Relaxed structures: P-6m2 MoP(0001) on R-3c LaAlO3(10-11)

6 cells of MoP(0001) on 2 of LaAlO3(10-11), with [10-10] along [1-210]; the film is strained by −4.4% and −4.6% in the plane and +2.8% along its normal. The learned potential PET-MAD placed the film on the substrate, for up to three pairs of terminations. DFT then relaxed up to 6 Å on each side of the interface, with the rest of the substrate held and the rest of the film rigid, and the same atoms of each slab alone.

The interface (18 Al, 18 La, 24 Mo, 54 O and 24 P atoms), relaxed in r2SCAN+rVV10:
138
Lattice="-2.6799 4.6299 0 -7.9989 -4.6299 0 0 0 48" pbc="T T F"
O -4.789 -2.456 7.327
La -5.359 2.953 7.561
O -4.066 1.019 7.668
O -1.353 0.257 7.821
Al -2.611 1.28 8.7
Al -5.303 -3.054 8.831
O -8.142 -0.026 9.533
La -0.034 -0.005 9.709
O -1.362 2.174 9.714
O -6.57 -2.244 9.758
La -5.304 -0.007 9.799
O -6.543 2.113 9.776
O -3.908 2.468 9.77
O -2.909 -0.06 9.857
Al -8.044 -1.533 10.683
Al -5.334 3.061 10.876
O -9.399 -0.793 11.823
O -7.96 -3.048 11.95
O -4.108 -0.907 11.89
O -6.765 -0.633 11.862
La -2.653 1.562 11.9
O -1.423 -0.66 11.954
La -8.059 1.513 11.964
O -5.233 1.535 11.972
Al -5.338 -0.035 13.001
Al -2.69 4.606 12.99
O -5.355 -1.641 13.968
O -2.695 2.989 13.968
La -8.024 -1.554 14.091
La -2.685 -1.554 14.091
O -9.289 0.631 14.091
O -3.95 0.631 14.091
O -6.619 0.718 14.214
O -1.28 0.718 14.214
Al -5.35 -3.096 15.182
Al -2.69 1.534 15.182
O -6.76 -2.28 16.151
O -4.1 2.349 16.151
O -4.09 -2.194 16.274
La -5.355 -0.009 16.274
La -0.015 -0.009 16.274
O -1.431 2.436 16.274
O -8.024 0.078 16.397
O -2.685 0.078 16.397
Al -8.019 -1.551 17.366
Al -2.68 -1.551 17.366
O -8.014 -3.18 18.334
O -5.355 1.449 18.334
La -5.345 -3.094 18.457
O -6.609 -0.909 18.457
La -2.685 1.536 18.457
O -3.95 3.721 18.457
O -9.279 -0.822 18.58
O -3.939 -0.822 18.58
Al -5.35 -0.006 19.549
Al -0.01 -0.006 19.549
O -6.76 0.81 20.518
O -1.42 0.81 20.518
O -6.75 -3.733 20.641
La -8.014 -1.548 20.641
La -2.675 -1.548 20.641
O -4.09 0.897 20.641
O -5.345 -1.461 20.763
O -2.685 3.169 20.763
Al -5.343 -3.055 21.747
Al -2.683 1.551 21.737
O -9.238 -2.424 22.732
O -8.09 0.002 22.821
La -5.324 0.024 22.836
O -2.706 -0.043 22.786
O -6.594 2.199 22.844
La -2.718 4.598 22.813
O -6.551 -2.185 22.903
O -3.942 2.32 22.918
Al -8.034 -1.562 23.832
Al -5.329 3.061 24.01
O -7.842 -3.09 24.859
O -9.504 -0.986 24.95
La -5.276 -3.018 25.036
O -4.103 -0.821 24.964
O -1.361 -0.688 25.004
O -6.745 -0.599 25.133
O -5.289 1.503 25.08
La -2.777 1.473 25.064
Al -0.089 0.128 25.969
Al -5.241 -0.009 26.159
La -8.063 -1.558 26.872
O -9.345 0.559 26.988
O -1.341 1.095 26.965
O -5.342 -1.459 27.427
Mo -4.369 0.086 28.878
Mo -1.671 1.586 29.024
Mo -6.997 1.826 29.019
Mo -4.308 3.252 29.043
Mo -9.595 0.268 29.07
Mo -6.782 -1.335 29.218
P -2.57 0.136 30.534
P -5.149 1.667 30.49
P -2.491 3.264 30.507
P -7.88 -2.892 30.579
P -7.834 0.233 30.573
P -5.074 -1.34 30.691
Mo -4.283 3.254 32.245
Mo -6.949 -1.356 32.295
Mo -9.626 0.179 32.267
Mo -4.258 0.195 32.301
Mo -6.919 1.716 32.286
Mo -1.635 1.714 32.257
P -7.838 -2.908 33.889
P -5.165 -1.367 33.912
P -7.844 0.181 33.899
P -2.476 0.167 33.903
P -5.159 1.736 33.917
P -2.504 3.265 33.887
Mo -6.942 -1.363 35.544
Mo -9.615 0.181 35.544
Mo -4.276 0.181 35.544
Mo -6.949 1.724 35.544
Mo -1.609 1.724 35.544
Mo -4.282 3.267 35.544
P -7.828 -2.908 37.195
P -5.162 -1.364 37.195
P -7.835 0.179 37.195
P -2.496 0.179 37.195
P -5.169 1.722 37.195
P -2.502 3.266 37.195
Mo -6.944 -1.367 38.803
Mo -9.617 0.177 38.803
Mo -4.277 0.177 38.803
Mo -6.95 1.72 38.803
Mo -1.611 1.72 38.803
Mo -4.284 3.264 38.803
P -7.831 -2.911 40.476
P -5.165 -1.367 40.476
P -7.838 0.176 40.476
P -2.498 0.176 40.476
P -5.172 1.719 40.476
P -2.505 3.262 40.476

The strained slab of P-6m2 MoP(0001) alone (24 Mo and 24 P atoms), relaxed in r2SCAN+rVV10:
48
Lattice="-2.6799 4.6299 0 -7.9989 -4.6299 0 0 0 25.6" pbc="T T F"
Mo -6.819 -1.399 7.093
Mo -9.492 0.144 7.092
Mo -4.153 0.144 7.093
Mo -6.826 1.687 7.092
Mo -1.487 1.687 7.093
Mo -4.16 3.231 7.092
P -7.704 -2.945 8.552
P -5.038 -1.401 8.552
P -7.711 0.142 8.552
P -2.372 0.142 8.552
P -5.045 1.685 8.552
P -2.379 3.229 8.552
Mo -6.818 -1.401 10.268
Mo -9.491 0.142 10.268
Mo -4.152 0.142 10.268
Mo -6.825 1.685 10.268
Mo -1.485 1.685 10.268
Mo -4.158 3.229 10.268
P -7.704 -2.945 11.896
P -5.038 -1.402 11.896
P -7.711 0.142 11.896
P -2.372 0.142 11.896
P -5.045 1.685 11.896
P -2.378 3.228 11.896
Mo -6.818 -1.401 13.54
Mo -9.491 0.143 13.54
Mo -4.152 0.143 13.54
Mo -6.825 1.686 13.54
Mo -1.486 1.686 13.54
Mo -4.159 3.229 13.54
P -7.705 -2.946 15.19
P -5.038 -1.402 15.19
P -7.711 0.141 15.19
P -2.372 0.141 15.19
P -5.045 1.684 15.19
P -2.379 3.228 15.19
Mo -6.82 -1.404 16.799
Mo -9.493 0.139 16.799
Mo -4.154 0.139 16.799
Mo -6.827 1.682 16.799
Mo -1.487 1.682 16.799
Mo -4.16 3.225 16.799
P -7.707 -2.949 18.471
P -5.041 -1.405 18.471
P -7.714 0.138 18.471
P -2.375 0.138 18.471
P -5.048 1.681 18.471
P -2.382 3.224 18.471

The interface (18 Al, 18 La, 24 Mo, 54 O and 24 P atoms), relaxed in r2SCAN+rVV10:
138
Lattice="-2.6799 4.6299 0 -7.9989 -4.6299 0 0 0 48" pbc="T T F"
O -4.753 -2.666 7.329
La -2.863 -1.477 7.593
O -4.018 0.647 7.793
O -3.156 3.271 7.928
Al -2.894 1.679 8.799
Al -7.982 1.533 8.877
O -7.948 -0.041 9.637
O -2.518 -0.115 9.667
O -1.377 2.182 9.737
O -6.639 -2.395 9.789
La -5.338 0.006 9.832
O -6.629 2.299 9.794
La -2.737 4.594 9.755
O -4.038 2.103 10.117
Al -8.045 -1.563 10.732
Al -2.682 -1.536 10.931
O -9.414 -0.734 11.824
O -4.087 -0.658 11.834
O -6.748 -0.712 11.935
O -8.031 -3.025 12.046
O -1.42 -0.69 12.018
La -8.067 1.508 12.012
La -2.639 1.53 12
O -5.5 1.631 12.134
Al -2.696 4.61 13.045
Al -5.37 -0.004 13.056
O -5.355 -1.641 14.025
O -2.695 2.989 14.025
La -8.024 -1.554 14.148
La -2.685 -1.554 14.148
O -9.289 0.631 14.148
O -3.95 0.631 14.148
O -6.619 0.718 14.271
O -1.28 0.718 14.271
Al -5.35 -3.096 15.24
Al -2.69 1.534 15.24
O -6.76 -2.28 16.209
O -4.1 2.349 16.209
O -4.09 -2.194 16.332
La -5.355 -0.009 16.332
La -0.015 -0.009 16.332
O -1.431 2.436 16.332
O -8.024 0.078 16.454
O -2.685 0.078 16.454
Al -8.019 -1.551 17.423
Al -2.68 -1.551 17.423
O -8.014 -3.18 18.392
O -5.355 1.449 18.392
La -5.345 -3.094 18.515
O -6.609 -0.909 18.515
La -2.685 1.536 18.515
O -3.95 3.721 18.515
O -9.279 -0.822 18.638
O -3.939 -0.822 18.638
Al -5.35 -0.006 19.607
Al -0.01 -0.006 19.607
O -6.76 0.81 20.575
O -1.42 0.81 20.575
O -6.75 -3.733 20.698
La -8.014 -1.548 20.698
La -2.675 -1.548 20.698
O -4.09 0.897 20.698
O -5.345 -1.461 20.821
O -2.685 3.169 20.821
Al -8.006 1.534 21.797
Al -2.677 1.545 21.804
O -9.272 -2.39 22.815
O -7.89 -0.093 22.752
O -2.646 -0.09 22.787
La -5.302 0.018 22.856
La -0.053 -0.008 22.875
O -6.619 2.228 22.92
O -6.596 -2.425 23.035
O -3.952 2.233 23.04
Al -8.022 -1.565 23.907
Al -5.318 3.077 24.093
O -9.327 -0.608 24.828
O -4.028 -0.714 25.027
La -8.012 1.538 25.047
O -8.196 -3.036 25.105
O -6.663 -0.747 25.092
O -1.319 -0.68 25.07
La -2.68 1.538 25.162
O -5.403 1.553 25.216
Al -5.292 0.002 26.018
Al -10.594 -0.091 26.079
O -6.728 -3.733 27.05
La -7.986 -1.516 27.046
O -2.355 2.953 26.993
O -5.461 -0.594 27.651
Mo -7.118 -3.678 29.201
Mo -4.62 0.91 29.237
Mo -2.006 2.522 29.18
Mo -4.572 -2.001 29.268
Mo -1.874 -0.562 29.26
Mo -7.031 -0.499 29.377
P -8.126 -2.119 30.67
P -2.782 0.979 30.724
P -5.432 2.519 30.736
P -2.758 4.094 30.729
P -8.098 1.021 30.779
P -5.365 -0.553 30.907
Mo -1.857 -0.556 32.445
Mo -1.87 2.53 32.435
Mo -7.208 -3.639 32.451
Mo -4.509 -2.11 32.494
Mo -7.219 -0.564 32.483
Mo -4.517 1.01 32.484
P -8.096 -2.103 34.083
P -5.428 -0.55 34.098
P -8.105 0.982 34.095
P -2.739 0.989 34.089
P -5.419 2.542 34.105
P -2.759 4.071 34.081
Mo -7.195 -3.64 35.735
Mo -4.529 -2.096 35.735
Mo -7.202 -0.553 35.735
Mo -1.862 -0.553 35.735
Mo -4.535 0.99 35.735
Mo -1.869 2.533 35.735
P -8.088 -2.098 37.386
P -5.422 -0.555 37.386
P -8.095 0.989 37.386
P -2.756 0.989 37.386
P -5.429 2.532 37.386
P -2.762 4.075 37.386
Mo -7.197 -3.643 38.994
Mo -4.53 -2.1 38.994
Mo -7.203 -0.557 38.994
Mo -1.864 -0.557 38.994
Mo -4.537 0.986 38.994
Mo -1.871 2.53 38.994
P -8.091 -2.101 40.666
P -5.425 -0.558 40.666
P -8.098 0.985 40.666
P -2.758 0.985 40.666
P -5.431 2.529 40.666
P -2.765 4.072 40.666

The interface (18 Al, 18 La, 24 Mo, 54 O and 24 P atoms), relaxed in r2SCAN+rVV10:
138
Lattice="-2.6799 4.6299 0 -7.9989 -4.6299 0 0 0 48" pbc="T T F"
O -4.753 -2.666 6.97
La -2.863 -1.477 7.234
O -4.018 0.647 7.434
O -3.156 3.271 7.569
Al -2.894 1.679 8.44
Al -7.982 1.533 8.518
O -2.518 -0.115 9.308
O -7.948 -0.041 9.278
O -6.639 -2.395 9.43
O -1.377 2.182 9.378
O -6.629 2.299 9.435
La -2.737 4.594 9.396
La -5.338 0.006 9.473
O -4.038 2.103 9.758
Al -8.045 -1.563 10.373
Al -2.682 -1.536 10.572
O -9.414 -0.734 11.465
O -4.087 -0.658 11.475
O -6.748 -0.712 11.576
La -2.639 1.53 11.642
O -8.031 -3.025 11.687
O -1.42 -0.69 11.659
La -8.067 1.508 11.653
O -5.5 1.631 11.775
Al -5.37 -0.004 12.697
Al -2.696 4.61 12.686
O -5.355 -1.641 13.667
O -2.695 2.989 13.667
La -8.024 -1.554 13.789
La -2.685 -1.554 13.789
O -9.289 0.631 13.789
O -3.95 0.631 13.789
O -6.619 0.718 13.912
O -1.28 0.718 13.912
Al -5.35 -3.096 14.881
Al -2.69 1.534 14.881
O -6.76 -2.28 15.85
O -4.1 2.349 15.85
O -4.09 -2.194 15.973
La -5.355 -0.009 15.973
La -0.015 -0.009 15.973
O -1.431 2.436 15.973
O -8.024 0.078 16.096
O -2.685 0.078 16.096
Al -8.019 -1.551 17.064
Al -2.68 -1.551 17.064
O -8.014 -3.18 18.033
O -5.355 1.449 18.033
La -5.345 -3.094 18.156
O -6.609 -0.909 18.156
La -2.685 1.536 18.156
O -3.95 3.721 18.156
O -9.279 -0.822 18.279
O -3.939 -0.822 18.279
Al -5.35 -0.006 19.248
Al -0.01 -0.006 19.248
O -6.76 0.81 20.216
O -1.42 0.81 20.216
O -6.75 -3.733 20.339
La -8.014 -1.548 20.339
La -2.675 -1.548 20.339
O -4.09 0.897 20.339
O -5.345 -1.461 20.462
O -2.685 3.169 20.462
Al -8.008 1.524 21.449
Al -2.685 1.535 21.449
O -7.9 -0.134 22.334
O -2.695 -0.102 22.416
La -5.327 0.02 22.485
La -0.055 -0.009 22.48
O -1.269 2.171 22.508
O -6.619 2.203 22.568
O -6.604 -2.446 22.704
O -3.958 2.256 22.678
Al -8.02 -1.556 23.588
Al -2.658 -1.535 23.749
O -9.379 -0.595 24.353
La -5.368 -3.07 24.734
O -6.776 -0.686 24.71
O -4.083 -0.712 24.684
O -1.349 -0.585 24.706
La -2.659 1.568 24.741
O -5.391 1.604 24.909
O -8.14 -2.958 24.951
Al -5.393 0.009 25.618
Al -10.504 -0.113 25.671
O -2.344 2.919 26.53
O -9.165 0.718 26.66
La -7.986 -1.5 26.989
O -5.861 -0.548 27.165
P -1.614 0.422 29.531
P -4.245 1.973 29.525
P -6.951 -2.737 29.631
P -9.682 -1.167 29.61
P -4.219 -1.093 29.564
P -6.909 0.39 29.623
Mo -5.144 -2.672 31.231
Mo -5.146 0.413 31.244
Mo -7.836 -4.25 31.278
Mo -7.834 -1.147 31.273
Mo -2.468 -1.133 31.273
Mo -2.506 1.931 31.282
P -6.927 -2.689 32.913
P -9.607 -1.15 32.931
P -4.263 -1.139 32.911
P -6.939 0.402 32.907
P -1.607 0.396 32.936
P -4.28 1.948 32.929
Mo -5.151 -2.685 34.547
Mo -7.819 -4.228 34.556
Mo -7.823 -1.143 34.554
Mo -2.493 -1.144 34.561
Mo -5.164 0.399 34.552
Mo -2.498 1.943 34.561
P -6.935 -2.685 36.206
P -9.608 -1.142 36.206
P -4.269 -1.142 36.206
P -6.942 0.401 36.206
P -1.603 0.401 36.206
P -4.276 1.945 36.206
Mo -7.822 -4.229 37.82
Mo -5.155 -2.686 37.82
Mo -7.828 -1.142 37.82
Mo -2.489 -1.142 37.82
Mo -5.162 0.401 37.82
Mo -2.496 1.944 37.82
P -6.935 -2.686 39.501
P -9.608 -1.143 39.501
P -4.269 -1.143 39.501
P -6.942 0.401 39.501
P -1.603 0.401 39.501
P -4.276 1.944 39.501
Mo -7.82 -4.232 40.974
Mo -5.153 -2.688 40.974
Mo -7.827 -1.145 40.974
Mo -2.487 -1.145 40.974
Mo -5.16 0.398 40.974
Mo -2.494 1.942 40.974

The strained slab of P-6m2 MoP(0001) alone (24 Mo and 24 P atoms), relaxed in r2SCAN+rVV10:
48
Lattice="-2.6799 4.6299 0 -7.9989 -4.6299 0 0 0 25.6" pbc="T T F"
P -6.975 -2.76 7.04
P -9.648 -1.216 7.04
P -4.308 -1.217 7.04
P -6.981 0.327 7.04
P -1.642 0.327 7.04
P -4.315 1.87 7.04
Mo -7.864 -4.299 8.761
Mo -5.198 -2.756 8.761
Mo -7.871 -1.213 8.761
Mo -2.531 -1.213 8.761
Mo -5.204 0.331 8.761
Mo -2.538 1.874 8.761
P -6.976 -2.758 10.412
P -9.649 -1.215 10.412
P -4.31 -1.215 10.412
P -6.983 0.329 10.412
P -1.644 0.329 10.412
P -4.317 1.872 10.412
Mo -7.864 -4.299 12.054
Mo -5.198 -2.756 12.054
Mo -7.871 -1.213 12.054
Mo -2.531 -1.213 12.054
Mo -5.205 0.331 12.054
Mo -2.538 1.874 12.054
P -6.979 -2.754 13.7
P -9.652 -1.211 13.7
P -4.312 -1.211 13.7
P -6.985 0.333 13.7
P -1.646 0.333 13.7
P -4.319 1.876 13.7
Mo -7.865 -4.298 15.315
Mo -5.199 -2.755 15.315
Mo -7.872 -1.211 15.315
Mo -2.532 -1.211 15.315
Mo -5.205 0.332 15.315
Mo -2.539 1.875 15.315
P -6.979 -2.755 16.996
P -9.652 -1.211 16.996
P -4.312 -1.211 16.996
P -6.985 0.332 16.996
P -1.646 0.332 16.996
P -4.319 1.875 16.996
Mo -7.863 -4.3 18.469
Mo -5.197 -2.757 18.469
Mo -7.87 -1.214 18.469
Mo -2.53 -1.214 18.469
Mo -5.203 0.33 18.469
Mo -2.537 1.873 18.469
